Relaxed structures: Pnma YAlO3(100) on P21/m Zn3Mo2O9(001)

3 cells of YAlO3(100) on 2 of Zn3Mo2O9(001), with [010] along [010]; the film is strained by −0.4% and −3.6% in the plane and +1.9% along its normal. The learned potential PET-MAD placed the film on the substrate, for up to three pairs of terminations. DFT then relaxed up to 6 Å on each side of the interface, with the rest of the substrate held and the rest of the film rigid, and the same atoms of each slab alone.

The interface (42 Al, 24 Mo, 234 O, 42 Y and 36 Zn atoms), relaxed in r2SCAN+rVV10:
378
Lattice="7.0909 0 0 0 15.4428 0 0 0 53.76" pbc="T T F"
O 5.316 3.381 6.789
O 5.316 11.102 6.789
Zn 3.543 3.959 6.945
Zn 7.089 3.959 6.947
O 1.771 4.559 6.865
Zn 3.543 11.681 6.945
Zn 7.089 11.681 6.947
O 1.771 12.281 6.865
O 5.312 0.161 7.915
O 5.312 7.882 7.915
Zn 5.316 2.074 8.219
O 0.332 2.291 8.219
O 3.212 2.291 8.22
Zn 5.316 9.796 8.219
O 0.332 10.012 8.219
O 3.212 10.012 8.22
O 3.875 5.458 8.431
O 6.758 5.463 8.425
O 3.875 13.179 8.431
O 6.758 13.184 8.425
Zn 1.77 5.648 8.467
Zn 1.77 13.369 8.467
O 1.772 7.57 8.622
O 1.772 15.291 8.622
Mo 5.315 6.405 8.858
Mo 5.315 14.127 8.858
Mo 1.772 1.564 8.96
Mo 1.772 9.286 8.96
O 5.317 2.199 10.186
O 5.317 9.92 10.186
O 1.774 5.049 10.347
O 1.774 12.77 10.347
O 5.317 6.798 10.568
O 5.317 14.52 10.568
O 1.771 1.802 10.694
O 1.771 9.523 10.694
Mo 5.318 2.426 11.92
Mo 5.318 10.147 11.92
Mo 1.773 5.428 12.057
Mo 1.773 13.149 12.057
O 5.318 4.16 12.214
O 5.318 11.881 12.214
Zn 5.318 6.088 12.388
Zn 5.318 13.809 12.388
O 0.34 6.386 12.498
O 3.205 6.386 12.498
O 0.34 14.108 12.498
O 3.205 14.108 12.498
Zn 1.773 1.994 12.623
Zn 1.773 9.715 12.623
O 3.886 1.674 12.663
O 6.75 1.674 12.663
O 3.886 9.396 12.663
O 6.75 9.396 12.663
O 1.773 3.917 12.966
O 1.773 11.638 12.966
Zn 0 0.067 14.144
Zn 3.545 0.067 14.144
O 5.318 7.024 14.098
Zn 0 7.788 14.144
Zn 3.545 7.788 14.144
O 5.318 14.746 14.098
O 1.773 0.83 14.19
O 1.773 8.552 14.19
O 5.318 3.938 15.322
O 5.318 11.659 15.322
O 0.341 6.18 15.625
O 3.205 6.18 15.625
O 0.341 13.901 15.625
O 3.205 13.901 15.625
Zn 5.318 5.861 15.665
Zn 5.318 13.582 15.665
O 3.886 1.468 15.791
O 6.751 1.468 15.791
O 3.886 9.19 15.791
O 6.751 9.19 15.791
Zn 1.773 1.767 15.9
Zn 1.773 9.488 15.9
O 1.773 3.695 16.074
O 1.773 11.416 16.074
Mo 5.318 2.427 16.231
Mo 5.318 10.148 16.231
Mo 1.773 5.428 16.368
Mo 1.773 13.15 16.368
O 5.318 5.999 17.601
O 5.318 13.72 17.601
O 1.773 1.165 17.758
O 1.773 8.886 17.758
O 5.318 2.796 17.949
O 5.318 10.517 17.949
O 1.773 5.683 18.105
O 1.773 13.404 18.105
Mo 5.318 6.253 19.339
Mo 5.318 13.975 19.339
Mo 1.773 1.534 19.476
Mo 1.773 9.255 19.476
O 5.318 0.266 19.633
O 5.318 7.987 19.633
Zn 5.318 2.194 19.806
Zn 5.318 9.915 19.806
O 0.34 2.492 19.916
O 3.205 2.492 19.916
O 0.34 10.214 19.916
O 3.205 10.214 19.916
Zn 1.773 5.821 20.041
Zn 1.773 13.543 20.041
O 3.886 5.502 20.081
O 6.75 5.502 20.081
O 3.886 13.223 20.081
O 6.75 13.223 20.081
O 1.773 0.023 20.384
O 1.773 7.744 20.384
O 5.318 3.13 21.516
O 5.318 10.852 21.516
Zn 0 3.894 21.563
Zn 3.545 3.894 21.563
O 1.773 4.658 21.609
Zn 0 11.615 21.563
Zn 3.545 11.615 21.563
O 1.773 12.379 21.609
O 5.318 0.044 22.741
O 5.318 7.765 22.741
O 3.099 9.853 22.785
O 3.149 2.132 22.923
O 0.25 2.198 23.142
O 3.915 5.297 23.05
Zn 5.226 9.691 23.09
Zn 5.246 2.069 23.205
O 6.819 5.253 23.274
O 0.218 9.934 23.259
O 3.899 13.046 23.265
O 6.726 12.988 23.259
O 1.664 15.069 23.3
Zn 1.813 5.476 23.364
O 1.66 7.406 23.384
Zn 1.77 13.144 23.413
Mo 5.34 6.214 23.559
Mo 1.728 1.34 23.656
Mo 1.756 9.133 23.695
Mo 5.334 14.001 23.686
O 4.973 3.1 24.996
O 4.77 10.299 24.963
O 1.898 11.994 24.979
O 2.312 4.829 25.214
O 5.145 6.623 25.231
O 1.882 1.415 25.39
O 2.125 9.213 25.398
O 5.37 14.432 25.409
O 0.484 6.521 26.448
O 6.687 8.948 26.498
Mo 5.659 10.357 26.468
O 6.698 11.775 26.48
Mo 2.09 5.891 26.608
O 0.943 14.004 26.558
O 6.986 2.901 26.664
Mo 5.257 3.221 26.746
Mo 1.87 12.48 26.683
O 3.261 7.195 26.897
Zn 1.764 2.423 26.978
Zn 5.702 6.91 27.023
O 3.566 12.856 26.975
Zn 6.121 13.7 27.017
O 3.802 2.131 27.219
Zn 1.539 9.011 27.195
O 4.993 4.896 27.377
O 1.921 10.863 27.758
O 4.789 10.345 28.067
O 2.178 5.085 28.197
O 5.502 7.673 28.762
O 1.527 7.931 28.798
O 5.63 13.138 28.775
O 1.635 2.56 28.875
O 5.591 2.678 28.876
O 1.592 13.05 28.866
Y 3.588 12.04 29.2
Y 3.497 6.834 29.346
Y 3.635 1.733 29.451
O 7.075 9.841 29.615
O 0.039 15.132 29.55
O 0.01 4.735 29.675
Al 5.33 9.36 29.722
O 3.596 14.41 29.742
Al 1.749 4.209 29.812
Al 5.421 4.191 29.924
O 3.526 9.001 29.915
Al 1.706 9.374 29.935
Al 1.716 14.509 29.907
Al 5.459 14.525 29.939
O 3.601 3.901 29.959
Y 0.045 11.97 30.041
Y 0.008 6.89 30.131
Y 0.045 1.775 30.166
O 2.108 10.973 30.826
O 5 10.999 30.796
O 2.103 0.656 30.908
O 5.084 0.666 30.909
O 2.098 5.838 30.874
O 5.013 5.816 30.854
O 1.495 3.262 31.449
O 5.637 8.406 31.399
O 5.651 13.559 31.443
O 5.664 3.253 31.495
O 1.467 8.412 31.472
O 1.503 13.568 31.455
Y 3.591 9.528 32.144
Y 3.557 4.378 32.186
Y 3.568 14.685 32.174
O 0.022 11.577 32.337
O 0.036 1.279 32.438
O 0.013 6.444 32.394
Al 1.802 1.726 32.528
Al 5.359 1.727 32.55
Al 1.794 6.882 32.519
Al 5.327 6.881 32.496
Al 1.801 12.011 32.487
Al 5.335 12.012 32.469
O 3.578 2.146 32.634
O 3.563 7.314 32.644
O 3.57 12.464 32.628
Y 0.034 4.261 32.869
Y 0.004 9.388 32.863
Y 0.03 14.525 32.89
O 2.118 0.2 33.635
O 5.03 0.199 33.632
O 2.099 5.359 33.628
O 5.031 5.356 33.622
O 2.107 10.5 33.606
O 5.038 10.503 33.601
O 1.497 2.779 34.128
O 5.651 2.773 34.14
O 1.483 7.922 34.132
O 5.65 7.93 34.118
O 1.483 13.066 34.12
O 5.659 13.067 34.117
Y 3.569 1.671 34.91
Y 3.569 6.819 34.91
Y 3.569 11.966 34.91
O 0.025 4.737 35.108
O 0.025 9.885 35.108
O 0.025 15.033 35.108
Al 1.798 4.302 35.231
Al 5.343 4.302 35.23
Al 1.798 9.45 35.231
Al 5.343 9.45 35.23
Al 1.798 14.598 35.231
Al 5.343 14.598 35.23
O 3.571 3.868 35.351
O 3.571 9.015 35.351
O 3.571 14.163 35.351
Y 0.026 1.785 35.547
Y 0.026 6.933 35.547
Y 0.026 12.08 35.547
O 2.109 0.678 36.34
O 5.033 0.675 36.339
O 2.109 5.825 36.34
O 5.033 5.822 36.339
O 2.109 10.973 36.34
O 5.033 10.97 36.339
O 1.487 3.249 36.822
O 5.654 3.251 36.822
O 1.487 8.396 36.822
O 5.654 8.399 36.822
O 1.487 13.544 36.822
O 5.654 13.547 36.822
Y 3.571 4.361 37.617
Y 3.571 9.508 37.617
Y 3.571 14.656 37.617
O 0.025 1.295 37.812
O 0.025 6.442 37.812
O 0.025 11.59 37.812
Al 1.798 1.729 37.933
Al 5.343 1.73 37.933
Al 1.798 6.877 37.933
Al 5.343 6.878 37.933
Al 1.798 12.024 37.933
Al 5.343 12.025 37.933
O 3.571 2.164 38.054
O 3.571 7.312 38.054
O 3.571 12.46 38.054
Y 0.024 4.244 38.252
Y 0.024 9.392 38.252
Y 0.024 14.54 38.252
O 2.109 0.209 39.047
O 5.032 0.207 39.044
O 2.109 5.357 39.047
O 5.032 5.355 39.044
O 2.109 10.505 39.047
O 5.032 10.502 39.044
O 1.486 2.78 39.527
O 5.654 2.782 39.526
O 1.486 7.928 39.527
O 5.654 7.929 39.526
O 1.486 13.075 39.527
O 5.654 13.077 39.526
Y 3.569 1.671 40.319
Y 3.569 6.819 40.319
Y 3.569 11.966 40.319
O 0.025 4.737 40.517
O 0.025 9.885 40.517
O 0.025 15.033 40.517
Al 1.798 4.302 40.639
Al 5.343 4.302 40.638
Al 1.798 9.45 40.639
Al 5.343 9.45 40.638
Al 1.798 14.598 40.639
Al 5.343 14.598 40.638
O 3.571 3.868 40.76
O 3.571 9.015 40.76
O 3.571 14.163 40.76
Y 0.026 1.785 40.956
Y 0.026 6.933 40.956
Y 0.026 12.08 40.956
O 2.109 0.678 41.749
O 5.033 0.675 41.748
O 2.109 5.825 41.749
O 5.033 5.822 41.748
O 2.109 10.973 41.749
O 5.033 10.97 41.748
O 1.483 3.244 42.225
O 5.658 3.244 42.225
O 1.483 8.392 42.225
O 5.658 8.391 42.225
O 1.483 13.54 42.225
O 5.658 13.539 42.225
Y 3.571 4.352 42.999
Y 3.571 9.5 42.999
Y 3.571 14.647 42.999
O 0.026 1.302 43.259
O 0.026 6.449 43.259
O 0.026 11.597 43.259
Al 1.809 1.735 43.36
Al 5.333 1.735 43.36
Al 1.809 6.882 43.36
Al 5.333 6.882 43.36
Al 1.809 12.03 43.36
Al 5.333 12.03 43.36
O 3.571 2.166 43.477
O 3.571 7.313 43.477
O 3.571 12.461 43.477
Y 0.025 4.191 43.695
Y 0.025 9.339 43.695
Y 0.025 14.487 43.695
O 2.088 0.19 44.401
O 5.054 0.19 44.402
O 2.088 5.337 44.401
O 5.054 5.337 44.402
O 2.088 10.485 44.401
O 5.054 10.485 44.402
O 1.511 2.816 44.963
O 5.63 2.817 44.964
O 1.511 7.964 44.963
O 5.63 7.965 44.964
O 1.511 13.112 44.963
O 5.63 13.113 44.964
Y 3.571 1.736 45.829
Y 3.571 6.884 45.829
Y 3.571 12.031 45.829
Al 1.886 4.452 45.988
Al 5.256 4.452 45.989
Al 1.886 9.6 45.988
Al 5.256 9.6 45.989
Al 1.886 14.747 45.988
Al 5.256 14.747 45.989
O 0.025 4.484 46.134
O 0.025 9.631 46.134
O 0.025 14.779 46.134
O 3.571 3.872 46.326
O 3.571 9.019 46.326
O 3.571 14.167 46.326
Y 0.025 1.66 46.362
Y 0.025 6.807 46.362
Y 0.025 11.955 46.362
O 1.932 0.842 46.976
O 5.208 0.842 46.978
O 1.932 5.989 46.976
O 5.208 5.989 46.978
O 1.932 11.137 46.976
O 5.208 11.137 46.978

The strained slab of Pnma YAlO3(100) alone (42 Al, 126 O and 42 Y atoms), relaxed in r2SCAN+rVV10:
210
Lattice="7.0909 0 0 0 15.4428 0 0 0 32" pbc="T T F"
O 1.671 2.635 6.963
O 5.477 2.635 6.963
O 1.67 7.783 6.963
O 5.478 7.783 6.963
O 1.671 12.931 6.963
O 5.478 12.931 6.963
Y 3.574 1.803 7.554
O 0.029 4.743 7.598
Y 3.574 6.952 7.556
O 0.029 9.892 7.598
Y 3.574 12.102 7.558
O 0.029 15.04 7.598
O 3.574 4.144 7.794
O 3.574 9.291 7.795
O 3.574 14.442 7.791
Al 1.712 4.165 7.945
Al 5.437 4.165 7.946
Al 1.711 9.313 7.946
Al 5.437 9.313 7.946
Al 1.711 14.461 7.945
Al 5.437 14.461 7.945
Y 0.029 1.732 8.098
Y 0.029 6.878 8.097
Y 0.029 12.026 8.097
O 2.083 0.655 8.961
O 5.065 0.655 8.961
O 2.083 5.802 8.96
O 5.065 5.802 8.96
O 2.083 10.949 8.96
O 5.065 10.949 8.96
O 1.514 3.283 9.532
O 5.634 3.283 9.532
O 1.514 8.431 9.532
O 5.634 8.431 9.532
O 1.514 13.579 9.532
O 5.634 13.579 9.532
Y 3.574 4.428 10.229
Y 3.574 9.575 10.229
Y 3.574 14.724 10.23
O 0.029 1.31 10.455
O 0.029 6.458 10.455
O 0.029 11.606 10.454
Al 1.79 1.739 10.574
Al 5.358 1.739 10.575
Al 1.79 6.887 10.574
Al 5.358 6.886 10.575
Al 1.79 12.034 10.574
Al 5.358 12.034 10.574
O 3.574 2.169 10.659
O 3.574 7.316 10.658
O 3.574 12.464 10.658
Y 0.029 4.268 10.939
Y 0.029 9.416 10.939
Y 0.029 14.563 10.939
O 2.115 0.227 11.696
O 5.033 0.227 11.695
O 2.115 5.375 11.696
O 5.033 5.374 11.695
O 2.115 10.522 11.696
O 5.033 10.522 11.695
O 1.496 2.794 12.191
O 5.653 2.794 12.191
O 1.496 7.942 12.191
O 5.653 7.941 12.191
O 1.496 13.089 12.191
O 5.653 13.089 12.191
Y 3.573 1.69 12.974
Y 3.573 6.837 12.974
Y 3.573 11.985 12.974
O 0.029 4.756 13.172
O 0.029 9.903 13.172
O 0.029 15.051 13.172
Al 1.802 4.321 13.295
Al 5.347 4.321 13.294
Al 1.802 9.468 13.295
Al 5.347 9.469 13.294
Al 1.802 14.616 13.295
Al 5.347 14.616 13.294
O 3.575 3.886 13.415
O 3.575 9.034 13.415
O 3.575 14.181 13.415
Y 0.03 1.804 13.611
Y 0.03 6.951 13.611
Y 0.03 12.099 13.611
O 2.113 0.696 14.404
O 5.037 0.693 14.403
O 2.113 5.844 14.404
O 5.037 5.841 14.403
O 2.113 10.992 14.404
O 5.037 10.989 14.403
O 1.491 3.267 14.886
O 5.658 3.27 14.886
O 1.491 8.415 14.886
O 5.658 8.418 14.886
O 1.491 13.563 14.886
O 5.658 13.565 14.886
Y 3.575 4.379 15.681
Y 3.575 9.527 15.681
Y 3.575 14.675 15.681
O 0.029 1.313 15.876
O 0.029 6.461 15.876
O 0.029 11.608 15.876
Al 1.802 1.747 15.997
Al 5.347 1.748 15.997
Al 1.802 6.895 15.997
Al 5.347 6.896 15.997
Al 1.802 12.043 15.997
Al 5.347 12.044 15.997
O 3.575 2.183 16.118
O 3.575 7.33 16.118
O 3.575 12.478 16.118
Y 0.028 4.263 16.316
Y 0.028 9.41 16.316
Y 0.028 14.558 16.316
O 2.113 0.228 17.111
O 5.036 0.226 17.108
O 2.113 5.376 17.111
O 5.036 5.373 17.108
O 2.113 10.523 17.111
O 5.036 10.521 17.108
O 1.49 2.799 17.591
O 5.658 2.8 17.59
O 1.49 7.946 17.591
O 5.658 7.948 17.59
O 1.49 13.094 17.591
O 5.658 13.095 17.59
Y 3.573 1.69 18.383
Y 3.573 6.837 18.383
Y 3.573 11.985 18.383
O 0.029 4.756 18.581
O 0.029 9.903 18.581
O 0.029 15.051 18.581
Al 1.802 4.321 18.703
Al 5.347 4.321 18.702
Al 1.802 9.468 18.703
Al 5.347 9.469 18.702
Al 1.802 14.616 18.703
Al 5.347 14.616 18.702
O 3.575 3.886 18.824
O 3.575 9.034 18.824
O 3.575 14.181 18.824
Y 0.03 1.804 19.02
Y 0.03 6.951 19.02
Y 0.03 12.099 19.02
O 2.113 0.696 19.813
O 5.037 0.693 19.812
O 2.113 5.844 19.813
O 5.037 5.841 19.812
O 2.113 10.992 19.813
O 5.037 10.989 19.812
O 1.487 3.263 20.289
O 5.662 3.262 20.289
O 1.487 8.41 20.289
O 5.662 8.41 20.289
O 1.487 13.558 20.289
O 5.662 13.557 20.289
Y 3.575 4.371 21.063
Y 3.575 9.518 21.063
Y 3.575 14.666 21.063
O 0.03 1.32 21.323
O 0.03 6.468 21.323
O 0.03 11.615 21.323
Al 1.813 1.753 21.424
Al 5.337 1.753 21.424
Al 1.813 6.901 21.424
Al 5.337 6.901 21.424
Al 1.813 12.049 21.424
Al 5.337 12.049 21.424
O 3.575 2.184 21.541
O 3.575 7.332 21.541
O 3.575 12.479 21.541
Y 0.029 4.21 21.759
Y 0.029 9.358 21.759
Y 0.029 14.505 21.759
O 2.091 0.208 22.465
O 5.058 0.208 22.466
O 2.091 5.356 22.465
O 5.058 5.356 22.466
O 2.091 10.503 22.465
O 5.058 10.503 22.466
O 1.514 2.835 23.027
O 5.634 2.836 23.028
O 1.514 7.982 23.027
O 5.634 7.983 23.028
O 1.514 13.13 23.027
O 5.634 13.131 23.028
Y 3.575 1.755 23.893
Y 3.575 6.902 23.893
Y 3.575 12.05 23.893
Al 1.89 4.471 24.052
Al 5.26 4.471 24.053
Al 1.89 9.618 24.052
Al 5.26 9.618 24.053
Al 1.89 14.766 24.052
Al 5.26 14.766 24.053
O 0.029 4.502 24.198
O 0.029 9.65 24.198
O 0.029 14.797 24.198
Y 0.029 1.678 24.426
O 3.575 3.89 24.39
Y 0.029 6.826 24.426
O 3.575 9.038 24.39
Y 0.029 11.973 24.426
O 3.575 14.185 24.39
O 1.936 0.86 25.04
O 5.212 0.86 25.042
O 1.936 6.008 25.04
O 5.212 6.008 25.042
O 1.936 11.155 25.04
O 5.212 11.156 25.042

The interface (42 Al, 24 Mo, 234 O, 42 Y and 36 Zn atoms), relaxed in r2SCAN+rVV10:
378
Lattice="7.0909 0 0 0 15.4428 0 0 0 56" pbc="T T F"
O 1.774 5.267 7.603
O 1.774 12.989 7.603
O 5.31 1.805 7.665
O 5.31 9.526 7.665
O 5.32 4.227 9.107
O 5.32 11.948 9.107
Mo 5.317 2.444 9.222
Mo 1.773 5.644 9.242
Mo 5.317 10.166 9.222
Mo 1.773 13.365 9.242
O 0.24 6.542 9.648
O 3.308 6.542 9.649
O 0.24 14.264 9.648
O 3.308 14.263 9.649
Zn 5.317 5.953 9.818
Zn 5.317 13.674 9.818
O 3.802 1.856 10.045
O 6.835 1.854 10.039
O 3.802 9.577 10.045
O 6.835 9.576 10.039
O 1.773 4.128 10.179
O 1.773 11.849 10.179
Zn 1.772 2.271 10.283
Zn 1.772 9.992 10.283
Zn 3.556 0.105 11.35
Zn 7.076 0.112 11.348
Zn 3.556 7.827 11.35
Zn 7.076 7.834 11.348
O 5.318 7.033 11.413
O 5.318 14.755 11.413
O 1.774 0.823 11.542
O 1.774 8.544 11.542
O 5.316 3.938 12.611
O 5.316 11.659 12.611
O 0.345 6.164 12.918
O 3.201 6.163 12.916
O 0.345 13.886 12.918
O 3.201 13.884 12.916
Zn 5.317 5.869 12.977
Zn 5.317 13.59 12.977
O 3.889 1.473 13.103
O 6.748 1.477 13.098
O 3.889 9.194 13.103
O 6.748 9.199 13.098
Zn 1.773 1.754 13.243
Zn 1.773 9.476 13.243
O 1.773 3.695 13.376
O 1.773 11.416 13.376
Mo 5.318 2.427 13.533
Mo 5.318 10.148 13.533
Mo 1.773 5.428 13.669
Mo 1.773 13.15 13.669
O 5.318 5.999 14.903
O 5.318 13.72 14.903
O 1.773 1.165 15.059
O 1.773 8.886 15.059
O 5.318 2.796 15.251
O 5.318 10.517 15.251
O 1.773 5.683 15.407
O 1.773 13.404 15.407
Mo 5.318 6.253 16.641
Mo 5.318 13.975 16.641
Mo 1.773 1.534 16.777
Mo 1.773 9.255 16.777
O 5.318 0.266 16.934
O 5.318 7.987 16.934
Zn 5.318 2.194 17.108
Zn 5.318 9.915 17.108
O 0.34 2.492 17.218
O 3.205 2.492 17.218
O 0.34 10.214 17.218
O 3.205 10.214 17.218
Zn 1.773 5.821 17.343
Zn 1.773 13.543 17.343
O 3.886 5.502 17.383
O 6.75 5.502 17.383
O 3.886 13.223 17.383
O 6.75 13.223 17.383
O 1.773 0.023 17.686
O 1.773 7.744 17.686
O 5.318 3.13 18.818
O 5.318 10.852 18.818
Zn 0 3.894 18.864
Zn 3.545 3.894 18.864
O 1.773 4.658 18.911
Zn 0 11.615 18.864
Zn 3.545 11.615 18.864
O 1.773 12.379 18.911
O 5.318 0.044 20.043
O 5.318 7.765 20.043
O 0.341 2.286 20.346
O 3.205 2.286 20.346
O 0.341 10.008 20.346
O 3.205 10.008 20.346
Zn 5.318 1.967 20.386
Zn 5.318 9.688 20.386
O 3.886 5.296 20.511
O 6.751 5.296 20.511
O 3.886 13.017 20.511
O 6.751 13.017 20.511
Zn 1.773 5.594 20.62
Zn 1.773 13.316 20.62
O 1.773 7.522 20.794
O 1.773 15.243 20.794
Mo 5.318 6.254 20.951
Mo 5.318 13.976 20.951
Mo 1.773 1.534 21.088
Mo 1.773 9.256 21.088
O 5.318 2.105 22.322
O 5.318 9.826 22.322
O 1.773 4.992 22.478
O 1.773 12.713 22.478
O 5.318 6.623 22.669
O 5.318 14.345 22.669
O 1.773 1.789 22.826
O 1.773 9.51 22.826
Mo 5.318 2.359 24.059
Mo 5.318 10.081 24.059
Mo 1.773 5.361 24.196
O 5.345 11.82 24.234
Mo 1.773 13.082 24.196
O 5.285 4.097 24.325
Zn 5.306 13.727 24.531
Zn 5.299 6.028 24.59
O 0.33 6.311 24.642
O 3.191 6.34 24.615
O 0.35 14.086 24.562
Zn 1.825 1.933 24.718
O 3.217 13.971 24.735
O 3.917 1.582 24.821
O 6.773 1.642 24.777
O 6.724 9.284 24.831
O 3.854 9.366 24.792
Zn 1.727 9.606 24.818
O 1.64 11.543 25.002
O 1.804 3.853 25.121
Zn 0.043 15.403 26.149
O 5.34 14.637 26.247
O 1.814 0.796 26.288
Zn 0.036 7.651 26.323
Zn 3.619 7.842 26.277
O 5.294 6.936 26.37
Zn 3.576 15.425 26.358
O 1.799 8.481 26.467
O 5.538 11.454 26.96
O 5.367 3.81 27.249
O 2.122 11.336 27.503
O 0.483 13.773 27.468
O 3.15 5.723 27.601
O 0.259 5.972 27.58
O 6.729 1.3 27.668
Zn 1.687 2.066 27.73
Zn 5.436 13.374 27.776
O 3.74 1.567 27.867
O 4.112 9.281 27.893
O 3.409 13.842 27.863
Zn 5.282 5.678 28.04
Mo 5.34 2.298 28.108
Mo 1.905 12.934 28.124
Zn 2.067 9.456 28.245
O 6.965 9.35 28.316
Mo 5.478 10.36 28.34
Mo 1.696 5.556 28.545
O 1.152 3.663 28.59
O 5.676 12.137 29.327
O 1.589 7.168 29.502
O 5.593 2.636 29.832
O 1.477 12.659 29.817
O 5.312 5.249 29.971
O 2.119 9.936 30.157
O 5.247 9.922 30.235
O 2.053 15.248 30.242
O 5.283 15.179 30.195
O 2.157 4.93 30.336
Y 0.206 8.963 30.768
Y 0.118 14.295 30.816
Y 0.105 3.897 30.903
O 3.626 1.794 31.134
O 3.711 7.005 31.146
O 3.666 12 31.12
Al 5.366 1.261 31.225
Al 5.426 11.584 31.205
O 0.137 1.117 31.286
Al 1.992 6.501 31.326
Al 1.924 11.541 31.264
Al 1.968 1.213 31.357
O 0.128 6.11 31.39
Al 5.381 6.436 31.362
O 0.128 11.091 31.387
Y 3.665 14.2 31.396
Y 3.726 3.917 31.556
Y 3.663 9.139 31.592
O 5.787 13.15 32.234
O 1.611 2.917 32.271
O 1.591 8.039 32.316
O 5.796 8.029 32.277
O 1.551 13.142 32.339
O 5.743 2.915 32.35
O 5.163 0.32 32.839
O 5.125 5.425 32.848
O 2.165 0.314 32.91
O 2.23 5.475 32.885
O 2.219 10.577 32.866
O 5.13 10.595 32.864
Y 0.107 1.421 33.609
Y 0.148 6.578 33.636
Y 0.12 11.704 33.586
O 3.679 13.797 33.749
O 3.671 3.475 33.814
O 3.683 8.621 33.831
Al 1.909 3.931 33.941
Al 5.454 9.089 33.942
Al 1.892 14.192 33.91
Al 5.446 14.213 33.892
Al 5.446 3.916 33.96
Al 1.907 9.084 33.96
O 0.133 4.365 34.06
O 0.134 9.489 34.086
O 0.117 14.653 34.057
Y 3.674 1.263 34.284
Y 3.679 6.447 34.296
Y 3.676 11.615 34.258
O 1.587 2.405 35.04
O 5.756 7.543 35.043
O 1.595 12.694 35.05
O 5.745 12.699 35.028
O 5.759 2.408 35.062
O 1.606 7.548 35.055
O 2.214 4.971 35.549
O 5.138 4.974 35.54
O 2.216 10.118 35.549
O 5.14 10.118 35.549
O 2.214 15.26 35.549
O 5.131 15.272 35.534
Y 0.129 3.866 36.332
Y 0.129 9.013 36.332
Y 0.129 14.161 36.332
O 3.676 1.784 36.53
O 3.676 6.932 36.53
O 3.676 12.079 36.53
Al 1.903 1.349 36.651
Al 5.448 1.349 36.652
Al 1.903 6.497 36.651
Al 5.448 6.497 36.652
Al 1.903 11.644 36.651
Al 5.448 11.644 36.652
O 0.13 0.914 36.772
O 0.13 6.062 36.772
O 0.13 11.21 36.772
Y 3.677 3.98 36.968
Y 3.677 9.127 36.968
Y 3.677 14.275 36.968
O 1.593 2.869 37.761
O 5.76 2.872 37.762
O 1.593 8.017 37.761
O 5.76 8.02 37.762
O 1.593 13.165 37.761
O 5.76 13.168 37.762
O 2.214 0.298 38.244
O 5.137 0.296 38.243
O 2.214 5.446 38.244
O 5.137 5.443 38.243
O 2.214 10.594 38.244
O 5.137 10.591 38.243
Y 0.131 1.408 39.038
Y 0.131 6.555 39.038
Y 0.131 11.703 39.038
O 3.675 3.489 39.234
O 3.675 8.637 39.234
O 3.675 13.784 39.234
Al 1.903 3.924 39.354
Al 5.448 3.923 39.354
Al 1.903 9.072 39.354
Al 5.448 9.071 39.354
Al 1.903 14.22 39.354
Al 5.448 14.219 39.354
O 0.131 4.359 39.475
O 0.131 9.506 39.475
O 0.131 14.654 39.475
Y 3.675 1.291 39.674
Y 3.675 6.439 39.674
Y 3.675 11.586 39.674
O 1.592 2.401 40.465
O 5.76 2.404 40.468
O 1.592 7.549 40.465
O 5.76 7.552 40.468
O 1.592 12.697 40.465
O 5.76 12.699 40.468
O 2.213 4.976 40.948
O 5.137 4.974 40.948
O 2.213 10.124 40.948
O 5.137 10.122 40.948
O 2.213 15.271 40.948
O 5.137 15.27 40.948
Y 0.129 3.866 41.74
Y 0.129 9.013 41.74
Y 0.129 14.161 41.74
O 3.676 1.784 41.938
O 3.676 6.932 41.938
O 3.676 12.079 41.938
Al 1.903 1.349 42.06
Al 5.448 1.349 42.06
Al 1.903 6.497 42.06
Al 5.448 6.497 42.06
Al 1.903 11.644 42.06
Al 5.448 11.644 42.06
O 0.13 0.914 42.181
O 0.13 6.062 42.181
O 0.13 11.21 42.181
Y 3.677 3.98 42.377
Y 3.677 9.127 42.377
Y 3.677 14.275 42.377
O 1.593 2.869 43.169
O 5.76 2.872 43.17
O 1.593 8.017 43.169
O 5.76 8.02 43.17
O 1.593 13.165 43.169
O 5.76 13.168 43.17
O 2.217 0.29 43.647
O 5.134 0.291 43.647
O 2.217 5.438 43.647
O 5.134 5.439 43.647
O 2.217 10.586 43.647
O 5.134 10.586 43.647
Y 0.131 1.399 44.42
Y 0.131 6.547 44.42
Y 0.131 11.694 44.42
O 3.676 3.496 44.68
O 3.676 8.644 44.68
O 3.676 13.791 44.68
Al 1.893 3.929 44.781
Al 5.46 3.929 44.782
Al 1.893 9.077 44.781
Al 5.46 9.077 44.782
Al 1.893 14.225 44.781
Al 5.46 14.225 44.782
O 0.131 4.36 44.898
O 0.131 9.508 44.898
O 0.131 14.655 44.898
Y 3.675 1.238 45.117
Y 3.675 6.386 45.117
Y 3.675 11.534 45.117
O 1.614 2.384 45.823
O 5.738 2.384 45.822
O 1.614 7.532 45.823
O 5.738 7.532 45.822
O 1.614 12.679 45.823
O 5.738 12.679 45.822
O 2.19 5.012 46.385
O 5.161 5.011 46.384
O 2.19 10.159 46.385
O 5.161 10.159 46.384
O 2.19 15.307 46.385
O 5.161 15.306 46.384
Y 0.131 3.931 47.251
Y 0.131 9.078 47.251
Y 0.131 14.226 47.251
Al 1.816 1.499 47.41
Al 5.537 1.499 47.409
Al 1.816 6.647 47.41
Al 5.537 6.647 47.409
Al 1.816 11.794 47.41
Al 5.537 11.794 47.409
O 3.676 1.531 47.555
O 3.676 6.678 47.555
O 3.676 11.826 47.555
O 0.131 0.918 47.748
O 0.131 6.066 47.748
O 0.131 11.213 47.748
Y 3.675 3.854 47.783
Y 3.675 9.002 47.783
Y 3.675 14.149 47.783
O 1.768 3.036 48.4
O 5.583 3.036 48.397
O 1.768 8.184 48.4
O 5.583 8.184 48.397
O 1.768 13.332 48.4
O 5.583 13.332 48.397
